Relaxed structures from a DFT study of interstitial H near the interface of pseudomorphic Al0.25Ga0.75N on GaN(0001)

They can include metastable forms and reference structures, such as a clean host or a free molecule. Learned potentials proposed many of the starting structures, and made any amorphous part.

A periodic cell (Al20Ga140HN160, charge +1), relaxed in r2SCAN:
321
Lattice="12.7344 0 0 0 11.0283 0 0 0 25.7721" pbc="T T T"
N 0 1.841 0.718
N 3.183 1.839 0.673
N 6.367 1.841 0.718
N 9.55 1.84 0.671
N 1.59 4.596 0.719
N 4.777 4.596 0.719
N 7.957 4.596 0.718
N 11.144 4.596 0.718
N -0.001 7.354 0.673
N 3.183 7.356 0.72
N 6.367 7.354 0.673
N 9.55 7.356 0.716
N 1.593 10.11 0.717
N 4.773 10.11 0.717
N 7.96 10.11 0.716
N 11.14 10.11 0.716
Ga 1.596 0.923 1.345
Ga 4.77 0.923 1.345
Ga 7.964 0.923 1.344
Ga 11.136 0.923 1.344
Ga 3.183 3.671 1.345
Ga 9.55 3.671 1.344
Ga 1.586 6.438 1.345
Ga 4.781 6.438 1.345
Ga 7.954 6.438 1.345
Ga 11.147 6.438 1.344
Ga -0.001 9.186 1.344
Ga 6.367 9.186 1.344
Ga -0.001 3.677 1.356
Ga 6.367 3.677 1.356
Ga 3.183 9.193 1.357
Ga 9.55 9.191 1.355
N 1.593 0.919 3.298
N 4.773 0.919 3.298
N 7.96 0.919 3.297
N 11.14 0.919 3.297
N 0 3.675 3.305
N 3.183 3.673 3.299
N 6.367 3.675 3.305
N 9.55 3.673 3.297
N 1.589 6.433 3.298
N 4.777 6.433 3.298
N 7.957 6.433 3.298
N 11.144 6.433 3.298
N 0 9.187 3.297
N 3.183 9.189 3.306
N 6.367 9.187 3.297
N 9.55 9.189 3.304
Ga -0.001 1.836 3.934
Ga 3.183 1.837 3.938
Ga 6.367 1.836 3.934
Ga 9.55 1.837 3.937
Ga 1.592 4.594 3.934
Ga 4.774 4.594 3.934
Ga 7.96 4.594 3.934
Ga 11.141 4.594 3.934
Ga 3.183 7.349 3.934
Ga 0 7.35 3.937
Ga 6.367 7.351 3.937
Ga 9.551 7.35 3.934
Ga 1.59 10.108 3.934
Ga 4.776 10.108 3.934
Ga 7.958 10.108 3.933
Ga 11.143 10.108 3.933
N 0 1.834 5.89
N 3.184 1.834 5.893
N 6.367 1.834 5.89
N 9.551 1.835 5.89
N 1.593 4.591 5.89
N 4.775 4.591 5.89
N 7.96 4.592 5.889
N 11.142 4.592 5.889
N 0 7.347 5.891
N 3.184 7.347 5.889
N 6.367 7.348 5.891
N 9.551 7.348 5.889
N 1.591 10.105 5.889
N 4.776 10.105 5.889
N 7.959 10.106 5.888
N 11.142 10.105 5.888
Ga 1.591 0.915 6.522
Ga 4.776 0.915 6.522
Ga 7.959 0.915 6.521
Ga 11.142 0.914 6.521
Ga 0 3.673 6.521
Ga 3.184 3.673 6.523
Ga 6.368 3.673 6.522
Ga 9.551 3.673 6.523
Ga 1.592 6.429 6.523
Ga 4.775 6.429 6.523
Ga 7.96 6.429 6.523
Ga 11.142 6.429 6.523
Ga 3.184 9.185 6.519
Ga 6.368 9.186 6.521
Ga 9.55 9.186 6.522
Ga 12.733 9.186 6.521
N 1.59 0.912 8.48
N 4.777 0.912 8.48
N 7.96 0.913 8.477
N 11.141 0.912 8.477
N 0 3.672 8.481
N 3.184 3.67 8.482
N 6.368 3.672 8.481
N 9.551 3.671 8.48
N 1.592 6.426 8.481
N 4.776 6.426 8.481
N 7.96 6.427 8.48
N 11.142 6.426 8.48
N 3.184 9.181 8.477
N 6.369 9.183 8.477
N 9.55 9.184 8.48
N 12.731 9.182 8.477
Ga 3.184 1.83 9.106
Ga 6.371 1.832 9.105
Ga 9.551 1.832 9.108
Ga 12.73 1.832 9.105
Ga 1.592 4.589 9.111
Ga 4.776 4.59 9.111
Ga 7.962 4.59 9.111
Ga 11.141 4.589 9.112
Ga -0.001 7.344 9.108
Ga 3.184 7.343 9.11
Ga 6.369 7.345 9.108
Ga 9.551 7.345 9.111
Ga 1.589 10.098 9.102
Ga 4.777 10.099 9.102
Ga 7.959 10.104 9.11
Ga 11.143 10.104 9.109
N 3.183 1.824 11.07
N 6.374 1.832 11.064
N 9.551 1.832 11.065
N 12.727 1.831 11.064
N 1.596 4.587 11.076
N 4.774 4.588 11.075
N 7.963 4.59 11.072
N 11.142 4.587 11.073
N 0 7.34 11.066
N 3.184 7.339 11.072
N 6.369 7.343 11.066
N 9.552 7.343 11.071
N 1.587 10.091 11.06
N 4.779 10.094 11.061
N 7.957 10.104 11.07
N 11.144 10.103 11.069
Ga 1.577 0.899 11.671
Ga 4.789 0.902 11.674
Ga 7.963 0.913 11.701
Ga 11.138 0.912 11.701
Ga 0 3.667 11.694
Ga 3.185 3.665 11.694
Ga 6.371 3.67 11.691
Ga 9.552 3.667 11.704
Ga 1.59 6.427 11.702
Ga 4.779 6.428 11.702
Ga 7.96 6.427 11.704
Ga 11.142 6.425 11.704
Ga 3.184 9.181 11.687
Ga 6.37 9.18 11.699
Ga 9.55 9.183 11.692
Ga 12.729 9.176 11.698
N 1.601 0.903 13.63
N 4.769 0.91 13.637
N 6.368 3.672 13.648
N 3.184 9.181 13.642
N 9.548 9.184 13.644
N 7.991 0.934 13.667
N 11.11 0.93 13.668
N 3.188 3.607 13.678
N 9.553 3.635 13.67
N 0.008 3.667 13.653
N 1.564 6.438 13.674
N 4.808 6.442 13.671
N 7.93 6.445 13.668
N 11.171 6.439 13.668
N 6.369 9.148 13.665
N 12.726 9.138 13.662
Al 3.187 1.766 14.138
Ga 6.372 1.834 14.27
Al 9.551 1.834 14.267
Ga 12.732 1.824 14.271
Ga 1.601 4.584 14.267
Ga 4.777 4.586 14.265
Ga 7.965 4.593 14.281
Ga 11.145 4.587 14.283
Ga 3.187 7.346 14.277
Al 6.374 7.35 14.261
Ga 9.552 7.347 14.28
Al 12.728 7.339 14.261
Ga 1.58 10.084 14.266
Ga 4.78 10.094 14.273
Ga 7.96 10.106 14.277
Ga 11.139 10.101 14.277
N 3.116 1.671 16.06
H 2.649 2.58 16.071
N 9.547 1.843 16.164
N 0.006 1.865 16.239
N 6.357 1.89 16.235
N 4.845 4.623 16.241
N 7.936 4.585 16.242
N 11.187 4.569 16.244
N 12.719 7.342 16.159
N 3.189 7.388 16.243
N 6.387 7.381 16.16
N 9.554 7.39 16.241
N 1.599 10.039 16.23
N 4.732 10.114 16.238
N 7.989 10.104 16.238
N 11.105 10.092 16.238
N 1.582 4.58 16.252
Ga 7.966 0.93 16.846
Ga 11.123 0.921 16.845
Ga 9.557 3.671 16.848
Ga 7.963 6.445 16.85
Al 3.18 9.192 16.843
Ga 6.372 9.209 16.846
Al 9.545 9.193 16.842
Ga 12.705 9.164 16.849
Ga 1.517 0.819 16.867
Ga 4.795 0.932 16.857
Al 0.002 3.665 16.857
Al 6.39 3.685 16.853
Ga 11.139 6.427 16.851
Ga 1.564 6.486 16.852
Ga 4.822 6.509 16.853
Ga 3.243 4.07 17.033
N 0.005 3.679 18.742
N 6.369 3.687 18.74
N 3.181 9.197 18.732
N 9.547 9.196 18.733
N 1.622 0.938 18.8
N 7.987 0.948 18.801
N 11.107 0.943 18.801
N 4.733 0.958 18.794
N 9.552 3.643 18.803
N 1.558 6.459 18.805
N 4.812 6.464 18.807
N 7.925 6.461 18.805
N 11.175 6.454 18.805
N 6.362 9.166 18.801
N 12.729 9.155 18.804
N 3.192 3.675 18.859
Al 3.177 1.841 19.413
Al 9.549 1.844 19.413
Ga 12.726 1.846 19.422
Ga 6.37 1.855 19.421
Ga 7.963 4.602 19.419
Ga 11.144 4.596 19.419
Ga 3.184 7.37 19.423
Al 6.374 7.369 19.418
Ga 9.551 7.367 19.416
Al 12.726 7.359 19.419
Ga 1.593 10.1 19.425
Ga 4.765 10.114 19.414
Ga 7.965 10.115 19.414
Ga 11.131 10.111 19.415
Ga 1.552 4.614 19.459
Ga 4.827 4.62 19.469
N 3.18 1.849 21.294
N 9.549 1.843 21.298
N 0 7.357 21.302
N 6.367 7.361 21.301
N -0.001 1.881 21.371
N 6.364 1.884 21.369
N 1.555 4.585 21.39
N 4.814 4.588 21.396
N 7.927 4.582 21.371
N 11.176 4.58 21.371
N 3.184 7.397 21.372
N 9.551 7.396 21.369
N 1.623 10.096 21.371
N 4.739 10.101 21.365
N 7.991 10.097 21.367
N 11.108 10.095 21.368
Ga 1.596 0.928 21.983
Ga 4.766 0.931 21.981
Ga 7.965 0.928 21.98
Ga 11.132 0.926 21.981
Ga 3.183 3.674 21.991
Al 6.375 3.68 21.993
Ga 9.551 3.672 21.982
Al 12.728 3.679 21.991
Ga 7.953 6.444 21.982
Ga 11.147 6.442 21.982
Ga 1.583 6.45 21.993
Ga 4.784 6.454 21.995
Al 3.183 9.198 21.983
Ga 6.367 9.193 21.98
Al 9.549 9.196 21.979
Ga 12.73 9.188 21.983
N 1.627 0.944 23.932
N 4.739 0.944 23.931
N 7.993 0.943 23.931
N 11.107 0.943 23.932
N 3.183 3.64 23.936
N 9.55 3.639 23.933
N 6.369 3.679 23.876
N 12.733 3.679 23.875
N 1.557 6.459 23.939
N 4.81 6.46 23.94
N 7.923 6.457 23.933
N 11.177 6.457 23.933
N -0.001 9.154 23.933
N 3.183 9.195 23.869
N 6.366 9.155 23.931
N 9.55 9.194 23.868
Ga 6.367 1.845 24.543
Al 9.55 1.841 24.548
Ga 12.733 1.845 24.542
Ga 1.586 4.596 24.544
Ga 4.78 4.597 24.544
Ga 7.957 4.597 24.543
Ga 11.145 4.597 24.543
Ga 3.183 7.363 24.546
Ga 9.55 7.361 24.54
Ga 1.595 10.111 24.541
Ga 4.771 10.112 24.541
Ga 7.963 10.111 24.539
Ga 11.137 10.11 24.54
Al 3.183 1.841 24.551
Al 6.368 7.358 24.551
Al 12.732 7.356 24.551

A periodic cell (Al20Ga140HN160, net moment 1 μB), relaxed in r2SCAN:
321
Lattice="12.7344 0 0 0 11.0283 0 0 0 25.7721" pbc="T T T"
N -0.001 1.841 0.715
N 3.183 1.84 0.669
N 6.366 1.841 0.715
N 9.55 1.84 0.668
N 1.589 4.596 0.715
N 4.776 4.596 0.715
N 7.957 4.596 0.715
N 11.143 4.596 0.715
N 3.183 7.357 0.717
N 6.367 7.355 0.669
N 9.55 7.356 0.713
N 12.733 7.354 0.67
N 1.593 10.11 0.713
N 4.773 10.111 0.713
N 7.96 10.11 0.713
N 11.14 10.11 0.713
Ga 1.596 0.923 1.342
Ga 4.769 0.924 1.342
Ga 7.964 0.923 1.341
Ga 11.136 0.923 1.341
Ga 3.183 3.672 1.342
Ga 9.55 3.671 1.342
Ga 1.585 6.438 1.342
Ga 4.781 6.438 1.342
Ga 7.954 6.438 1.342
Ga 11.146 6.438 1.342
Ga -0.001 9.186 1.341
Ga 6.367 9.187 1.341
Ga -0.001 3.677 1.353
Ga 6.367 3.678 1.353
Ga 3.183 9.193 1.354
Ga 9.55 9.192 1.352
N 1.593 0.919 3.294
N 4.773 0.919 3.294
N 7.96 0.919 3.293
N 11.14 0.919 3.293
N -0.001 3.675 3.301
N 3.183 3.673 3.294
N 6.367 3.675 3.301
N 9.55 3.673 3.293
N 1.589 6.433 3.294
N 4.777 6.433 3.294
N 7.957 6.433 3.294
N 11.143 6.433 3.294
N -0.001 9.187 3.293
N 3.183 9.189 3.302
N 6.367 9.187 3.293
N 9.55 9.189 3.3
Ga -0.001 1.836 3.931
Ga 3.183 1.837 3.935
Ga 6.367 1.836 3.931
Ga 9.55 1.837 3.934
Ga 1.592 4.594 3.932
Ga 4.774 4.594 3.932
Ga 7.96 4.594 3.931
Ga 11.141 4.594 3.931
Ga 3.183 7.349 3.931
Ga 9.55 7.35 3.932
Ga -0.001 7.35 3.935
Ga 6.367 7.351 3.935
Ga 1.59 10.108 3.931
Ga 4.776 10.108 3.931
Ga 7.958 10.108 3.93
Ga 11.142 10.108 3.93
N -0.001 1.834 5.885
N 3.183 1.834 5.888
N 6.367 1.834 5.885
N 9.55 1.835 5.886
N 1.592 4.591 5.886
N 4.774 4.591 5.886
N 7.959 4.591 5.885
N 11.141 4.591 5.885
N -0.001 7.347 5.887
N 3.183 7.346 5.884
N 6.367 7.347 5.887
N 9.55 7.348 5.885
N 1.59 10.105 5.885
N 4.776 10.105 5.885
N 7.959 10.105 5.884
N 11.142 10.105 5.883
Ga 1.59 0.914 6.52
Ga 4.776 0.914 6.52
Ga 7.959 0.914 6.519
Ga 11.141 0.914 6.518
Ga -0.001 3.673 6.52
Ga 3.183 3.672 6.521
Ga 6.367 3.673 6.52
Ga 9.55 3.672 6.521
Ga 1.591 6.428 6.521
Ga 4.775 6.428 6.521
Ga 7.959 6.428 6.521
Ga 11.141 6.428 6.521
Ga 3.183 9.184 6.516
Ga 6.368 9.185 6.519
Ga 9.55 9.186 6.52
Ga 12.732 9.185 6.518
N 1.59 0.911 8.476
N 4.776 0.911 8.476
N 7.96 0.912 8.473
N 11.14 0.911 8.473
N 0 3.671 8.477
N 3.184 3.669 8.478
N 6.367 3.671 8.477
N 9.551 3.67 8.476
N 1.592 6.425 8.477
N 4.775 6.425 8.477
N 7.96 6.426 8.476
N 11.141 6.425 8.476
N 3.183 9.18 8.473
N 6.369 9.182 8.473
N 9.55 9.183 8.477
N 12.731 9.181 8.473
Ga 3.183 1.829 9.104
Ga 6.371 1.831 9.103
Ga 9.55 1.831 9.107
Ga 12.73 1.831 9.103
Ga 1.592 4.588 9.111
Ga 4.775 4.589 9.11
Ga 7.961 4.589 9.111
Ga 11.141 4.589 9.111
Ga 3.183 7.342 9.109
Ga 6.368 7.344 9.107
Ga 9.55 7.344 9.11
Ga 12.733 7.343 9.107
Ga 1.589 10.097 9.1
Ga 4.777 10.098 9.1
Ga 7.958 10.103 9.108
Ga 11.142 10.103 9.108
N 3.183 1.823 11.066
N 6.373 1.831 11.061
N 9.55 1.831 11.063
N 12.726 1.83 11.06
N 1.595 4.585 11.074
N 4.772 4.587 11.073
N 7.962 4.588 11.07
N 11.141 4.586 11.071
N 3.183 7.338 11.069
N 6.368 7.342 11.064
N 9.551 7.342 11.069
N 12.733 7.338 11.063
N 1.586 10.089 11.056
N 4.778 10.092 11.057
N 7.956 10.103 11.067
N 11.143 10.102 11.066
Ga 1.575 0.897 11.668
Ga 4.789 0.9 11.671
Ga 7.963 0.912 11.701
Ga 11.137 0.911 11.701
Ga -0.001 3.666 11.693
Ga 3.184 3.663 11.696
Ga 6.37 3.668 11.691
Ga 9.551 3.666 11.704
Ga 1.59 6.426 11.702
Ga 4.778 6.427 11.701
Ga 7.959 6.425 11.703
Ga 11.141 6.423 11.703
Ga 3.183 9.179 11.685
Ga 6.369 9.178 11.698
Ga 9.549 9.182 11.691
Ga 12.729 9.175 11.696
N 1.597 0.9 13.625
N 4.77 0.906 13.632
N 6.367 3.671 13.648
N 3.184 9.18 13.641
N 9.549 9.183 13.643
N 7.991 0.933 13.666
N 11.109 0.929 13.667
N 3.187 3.602 13.681
N 9.553 3.634 13.669
N 0.007 3.666 13.652
N 1.563 6.438 13.673
N 4.807 6.441 13.671
N 7.93 6.443 13.668
N 11.171 6.438 13.667
N 6.371 9.145 13.663
N 12.725 9.136 13.66
Al 3.185 1.757 14.134
Ga 6.37 1.832 14.27
Al 9.55 1.833 14.266
Ga 12.733 1.824 14.27
Ga 1.601 4.582 14.269
Ga 4.776 4.584 14.266
Ga 7.963 4.591 14.282
Ga 11.144 4.586 14.283
Ga 3.186 7.345 14.276
Al 6.374 7.347 14.26
Ga 9.552 7.347 14.28
Al 12.727 7.338 14.26
Ga 1.58 10.082 14.266
Ga 4.781 10.091 14.272
Ga 7.96 10.105 14.277
Ga 11.138 10.101 14.276
N 3.13 1.623 16.048
H 2.763 2.573 16.105
N 9.547 1.843 16.163
N 0.005 1.867 16.239
N 6.358 1.888 16.236
N 4.844 4.627 16.243
N 7.934 4.583 16.244
N 11.185 4.569 16.245
N 12.713 7.346 16.158
N 3.188 7.389 16.244
N 6.39 7.379 16.159
N 9.553 7.39 16.241
N 1.597 10.038 16.231
N 4.739 10.102 16.238
N 7.99 10.103 16.238
N 11.104 10.094 16.238
N 1.572 4.592 16.253
Ga 7.966 0.93 16.844
Ga 11.123 0.923 16.844
Ga 9.556 3.67 16.847
Ga 7.963 6.442 16.849
Ga 11.138 6.427 16.85
Al 3.181 9.192 16.841
Ga 6.375 9.205 16.846
Al 9.546 9.193 16.84
Ga 12.704 9.167 16.848
Ga 1.52 0.824 16.861
Ga 4.798 0.92 16.853
Al 0.001 3.667 16.856
Al 6.386 3.684 16.853
Ga 1.557 6.494 16.851
Ga 4.824 6.513 16.851
Ga 3.231 4.106 17.042
N 0.004 3.681 18.743
N 6.369 3.687 18.741
N 3.181 9.198 18.732
N 9.547 9.197 18.733
N 1.623 0.941 18.798
N 7.988 0.948 18.801
N 11.108 0.945 18.802
N 4.734 0.957 18.795
N 9.552 3.643 18.804
N 1.556 6.463 18.808
N 4.813 6.466 18.809
N 7.925 6.461 18.806
N 11.175 6.456 18.806
N 6.364 9.166 18.802
N 12.729 9.157 18.805
N 3.191 3.681 18.865
Al 3.178 1.844 19.409
Al 9.549 1.844 19.412
Ga 12.728 1.848 19.419
Ga 6.369 1.854 19.418
Ga 7.963 4.602 19.417
Ga 11.143 4.597 19.417
Ga 3.184 7.372 19.422
Al 6.375 7.37 19.418
Ga 9.551 7.368 19.414
Al 12.725 7.362 19.419
Ga 1.594 10.103 19.421
Ga 4.766 10.115 19.412
Ga 7.965 10.116 19.413
Ga 11.131 10.112 19.413
Ga 1.549 4.617 19.461
Ga 4.828 4.622 19.47
N 9.549 1.844 21.297
N 3.18 1.85 21.291
N -0.001 7.359 21.302
N 6.367 7.362 21.301
N -0.001 1.883 21.37
N 6.365 1.885 21.37
N 1.553 4.587 21.393
N 4.815 4.589 21.398
N 7.926 4.583 21.371
N 11.175 4.582 21.371
N 3.183 7.398 21.373
N 9.55 7.397 21.369
N 1.623 10.097 21.37
N 4.739 10.101 21.365
N 7.991 10.098 21.367
N 11.107 10.097 21.368
Ga 1.597 0.93 21.979
Ga 4.766 0.932 21.978
Ga 7.965 0.929 21.978
Ga 11.132 0.928 21.978
Ga 3.183 3.675 21.987
Al 6.375 3.681 21.991
Ga 9.55 3.673 21.98
Al 12.727 3.68 21.989
Ga 7.953 6.445 21.98
Ga 11.147 6.443 21.98
Ga 1.583 6.453 21.991
Ga 4.784 6.455 21.993
Al 3.183 9.2 21.98
Ga 6.367 9.194 21.978
Al 9.549 9.196 21.977
Ga 12.73 9.19 21.98
N 1.627 0.945 23.93
N 4.739 0.945 23.929
N 7.993 0.944 23.929
N 11.107 0.943 23.93
N 3.183 3.64 23.934
N 9.55 3.64 23.931
N 6.369 3.68 23.875
N 12.732 3.679 23.873
N 1.556 6.46 23.938
N 4.81 6.461 23.939
N 7.923 6.458 23.931
N 11.177 6.457 23.931
N -0.001 9.155 23.931
N 3.183 9.196 23.867
N 6.366 9.156 23.929
N 9.549 9.195 23.866
Al 3.183 1.842 24.548
Ga 6.367 1.845 24.54
Al 9.55 1.842 24.545
Ga 12.733 1.845 24.54
Ga 1.586 4.597 24.541
Ga 4.78 4.598 24.541
Ga 7.957 4.598 24.541
Ga 11.144 4.597 24.54
Ga 3.183 7.364 24.543
Al 6.368 7.359 24.548
Ga 9.55 7.362 24.537
Al 12.732 7.357 24.548
Ga 1.595 10.112 24.538
Ga 4.771 10.112 24.538
Ga 7.963 10.112 24.537
Ga 11.137 10.111 24.537

A periodic cell (Al20Ga140HN160, charge -1), relaxed in r2SCAN:
321
Lattice="12.7344 0 0 0 11.0283 0 0 0 25.7721" pbc="T T T"
N -0.001 1.837 0.711
N 3.183 1.835 0.665
N 6.368 1.837 0.711
N 9.551 1.835 0.666
N 1.59 4.591 0.71
N 4.777 4.591 0.71
N 7.957 4.591 0.711
N 11.144 4.591 0.711
N 0 7.349 0.665
N 6.367 7.349 0.665
N 3.183 7.351 0.709
N 9.551 7.352 0.711
N 1.593 10.105 0.71
N 4.774 10.105 0.71
N 7.961 10.105 0.711
N 11.14 10.105 0.711
Ga 1.596 0.919 1.335
Ga 4.77 0.919 1.335
Ga 7.964 0.919 1.336
Ga 11.137 0.919 1.336
Ga 0 3.673 1.347
Ga 3.183 3.667 1.335
Ga 6.367 3.673 1.347
Ga 9.55 3.667 1.336
Ga 1.586 6.433 1.334
Ga 4.78 6.433 1.334
Ga 7.954 6.433 1.335
Ga 11.147 6.433 1.335
Ga -0.001 9.181 1.335
Ga 3.183 9.187 1.345
Ga 6.367 9.181 1.335
Ga 9.55 9.188 1.348
N 1.593 0.917 3.289
N 4.774 0.917 3.289
N 7.961 0.917 3.291
N 11.14 0.917 3.291
N -0.001 3.673 3.297
N 3.183 3.67 3.289
N 6.367 3.673 3.297
N 9.55 3.67 3.29
N 1.589 6.431 3.288
N 4.777 6.431 3.288
N 7.957 6.431 3.29
N 11.144 6.431 3.29
N 3.183 9.187 3.295
N 6.368 9.185 3.289
N 9.55 9.188 3.298
N 12.733 9.185 3.289
Ga -0.001 1.834 3.93
Ga 3.183 1.834 3.933
Ga 6.367 1.834 3.93
Ga 9.55 1.835 3.936
Ga 1.592 4.592 3.928
Ga 4.775 4.592 3.928
Ga 7.96 4.592 3.93
Ga 11.141 4.592 3.93
Ga -0.001 7.349 3.932
Ga 3.183 7.348 3.927
Ga 6.367 7.349 3.932
Ga 9.55 7.349 3.93
Ga 1.591 10.107 3.928
Ga 4.776 10.107 3.928
Ga 7.958 10.107 3.931
Ga 11.143 10.107 3.931
N -0.001 1.834 5.881
N 3.183 1.832 5.883
N 6.368 1.834 5.881
N 9.551 1.836 5.887
N 1.591 4.591 5.879
N 4.776 4.591 5.879
N 7.96 4.591 5.881
N 11.141 4.591 5.881
N 3.183 7.349 5.878
N 6.369 7.35 5.882
N 9.551 7.35 5.881
N 12.732 7.35 5.882
N 1.591 10.106 5.878
N 4.776 10.106 5.878
N 7.96 10.108 5.883
N 11.142 10.108 5.883
Ga 1.589 0.914 6.523
Ga 4.777 0.914 6.523
Ga 7.958 0.917 6.528
Ga 11.143 0.917 6.528
Ga 3.183 3.672 6.52
Ga 6.368 3.672 6.523
Ga 9.55 3.675 6.529
Ga 12.733 3.672 6.523
Ga 1.591 6.43 6.519
Ga 4.775 6.43 6.519
Ga 7.961 6.429 6.522
Ga 11.14 6.429 6.522
Ga 0 9.19 6.522
Ga 3.183 9.188 6.521
Ga 6.367 9.19 6.522
Ga 9.55 9.188 6.526
N 1.587 0.912 8.471
N 4.78 0.912 8.471
N 7.958 0.919 8.479
N 11.142 0.919 8.479
N 3.183 3.669 8.466
N 6.369 3.672 8.473
N 9.55 3.675 8.48
N 12.732 3.672 8.473
N 1.589 6.431 8.465
N 4.777 6.431 8.465
N 7.963 6.427 8.47
N 11.138 6.427 8.47
N 3.183 9.189 8.47
N 6.368 9.193 8.469
N 9.55 9.189 8.478
N 12.733 9.193 8.469
Ga 0.002 1.836 9.126
Ga 3.183 1.827 9.105
Ga 6.365 1.836 9.126
Ga 9.55 1.838 9.122
Ga 1.592 4.592 9.111
Ga 4.774 4.592 9.111
Ga 7.957 4.592 9.125
Ga 11.144 4.592 9.125
Ga 3.183 7.349 9.11
Ga 9.55 7.348 9.119
Ga 6.372 7.353 9.103
Ga 12.729 7.353 9.103
Ga 1.592 10.104 9.123
Ga 4.774 10.104 9.123
Ga 7.957 10.11 9.121
Ga 11.144 10.11 9.121
N 3.183 1.813 11.041
N 3.183 7.343 11.05
N 6.383 7.359 11.039
N 12.718 7.359 11.039
N 0.004 1.837 11.077
N 6.362 1.837 11.077
N 9.55 1.841 11.07
N 1.595 4.593 11.051
N 4.771 4.593 11.051
N 7.956 4.593 11.077
N 11.145 4.594 11.077
N 9.55 7.351 11.069
N 1.592 10.098 11.073
N 4.775 10.098 11.073
N 7.958 10.116 11.072
N 11.143 10.116 11.072
Ga 1.596 0.909 11.717
Ga 4.77 0.908 11.717
Ga 7.957 0.925 11.72
Ga 11.143 0.925 11.72
Ga 0.016 3.682 11.727
Ga 3.183 3.653 11.69
Ga 6.35 3.682 11.727
Ga 9.55 3.678 11.722
Ga 1.577 6.438 11.688
Ga 4.79 6.438 11.688
Ga 7.956 6.435 11.714
Ga 11.145 6.435 11.714
Ga 3.183 9.166 11.726
Ga 6.369 9.184 11.714
Ga 9.55 9.192 11.705
Ga 12.732 9.184 11.714
N 3.183 3.544 13.602
N 1.483 6.491 13.6
N 4.883 6.491 13.6
N 1.617 0.906 13.674
N 4.75 0.905 13.674
N 7.988 0.949 13.677
N 11.113 0.949 13.677
N 9.55 3.647 13.679
N 0.034 3.693 13.668
N 6.332 3.692 13.668
N 7.943 6.452 13.671
N 11.158 6.452 13.671
N 3.183 9.14 13.668
N 6.383 9.163 13.671
N 9.55 9.198 13.651
N 12.717 9.163 13.671
Al 3.183 1.806 14.263
Al 9.55 1.847 14.279
Ga 0.016 1.853 14.289
Ga 6.351 1.853 14.289
Ga 7.938 4.594 14.289
Ga 11.163 4.594 14.289
Ga 1.698 4.652 14.321
Ga 4.669 4.652 14.321
Ga 3.183 7.221 14.322
Al 6.385 7.359 14.263
Ga 9.55 7.354 14.29
Al 12.715 7.359 14.263
Ga 1.6 10.077 14.29
Ga 4.766 10.077 14.29
Ga 7.959 10.121 14.289
Ga 11.141 10.121 14.289
H 3.183 5.509 14.923
N 3.183 1.838 16.168
N 9.55 1.835 16.176
N 0.001 7.349 16.167
N 6.366 7.349 16.167
N 7.991 10.088 16.249
N 11.11 10.087 16.249
N 6.374 1.867 16.252
N 12.727 1.867 16.252
N 1.523 4.554 16.303
N 4.843 4.554 16.303
N 7.934 4.575 16.251
N 11.167 4.575 16.252
N 3.183 7.429 16.304
N 9.55 7.386 16.25
N 1.619 10.096 16.253
N 4.747 10.096 16.254
Ga 1.596 0.927 16.845
Ga 4.77 0.927 16.845
Ga 7.965 0.917 16.848
Ga 11.136 0.917 16.848
Ga 3.183 3.678 16.849
Ga 9.55 3.67 16.848
Ga 4.771 6.429 16.85
Ga 7.948 6.434 16.846
Ga 11.152 6.434 16.846
Ga 0.003 9.178 16.846
Ga 6.363 9.178 16.846
Al 9.55 9.186 16.844
Al 6.384 3.665 16.86
Al 12.717 3.665 16.86
Ga 1.596 6.429 16.85
Al 3.183 9.208 16.86
N 9.55 9.186 18.74
N 1.623 0.939 18.811
N 4.744 0.939 18.811
N 7.994 0.933 18.811
N 11.107 0.933 18.811
N 3.183 3.634 18.819
N 9.55 3.634 18.812
N 6.379 3.667 18.757
N 12.721 3.667 18.757
N 7.926 6.449 18.81
N 11.175 6.45 18.81
N 1.556 6.451 18.819
N 4.811 6.452 18.819
N -0.001 9.15 18.81
N 6.367 9.15 18.81
N 3.183 9.202 18.758
Al 3.183 1.837 19.41
Ga 6.369 1.839 19.414
Al 9.55 1.835 19.409
Ga 12.731 1.839 19.414
Ga 1.583 4.588 19.404
Ga 4.783 4.588 19.404
Ga 7.957 4.59 19.414
Ga 11.144 4.59 19.414
Al 0 7.35 19.41
Al 6.366 7.349 19.41
Ga 3.183 7.36 19.404
Ga 9.55 7.355 19.407
Ga 1.594 10.109 19.413
Ga 4.772 10.108 19.413
Ga 7.964 10.102 19.408
Ga 11.136 10.102 19.408
N 3.183 1.833 21.303
N 9.551 1.836 21.302
N 6.369 7.351 21.303
N 12.732 7.351 21.303
N 6.368 1.871 21.376
N 12.733 1.871 21.376
N 1.557 4.573 21.372
N 4.809 4.573 21.372
N 7.928 4.575 21.376
N 11.173 4.575 21.376
N 3.183 7.389 21.371
N 9.55 7.388 21.37
N 1.622 10.089 21.375
N 4.744 10.089 21.375
N 7.992 10.087 21.371
N 11.108 10.087 21.371
Ga 1.598 0.92 21.973
Ga 4.769 0.92 21.973
Ga 7.966 0.919 21.972
Ga 11.135 0.919 21.972
Al -0.001 3.674 21.971
Ga 3.183 3.667 21.967
Al 6.367 3.674 21.971
Ga 9.55 3.666 21.973
Ga 1.586 6.434 21.967
Ga 4.781 6.434 21.967
Ga 7.953 6.435 21.972
Ga 11.148 6.435 21.972
Ga -0.001 9.18 21.971
Al 3.183 9.188 21.97
Ga 6.367 9.18 21.971
Al 9.55 9.187 21.972
N 1.626 0.937 23.932
N 4.74 0.937 23.932
N 7.994 0.936 23.931
N 11.107 0.936 23.931
N 3.183 3.633 23.928
N 9.55 3.632 23.932
N -0.001 3.673 23.867
N 6.367 3.673 23.867
N 1.556 6.451 23.928
N 4.81 6.451 23.928
N 7.924 6.451 23.931
N 11.177 6.451 23.931
N -0.001 9.147 23.931
N 6.367 9.147 23.931
N 3.183 9.188 23.866
N 9.55 9.187 23.866
Ga -0.001 1.84 24.529
Al 3.183 1.836 24.539
Ga 6.367 1.84 24.529
Al 9.55 1.835 24.54
Ga 1.588 4.59 24.527
Ga 4.779 4.59 24.527
Ga 7.955 4.59 24.53
Ga 11.146 4.59 24.53
Al 0 7.349 24.538
Al 6.367 7.349 24.538
Ga 3.183 7.353 24.527
Ga 9.55 7.354 24.53
Ga 1.595 10.104 24.529
Ga 4.771 10.104 24.529
Ga 7.963 10.104 24.53
Ga 11.138 10.104 24.53
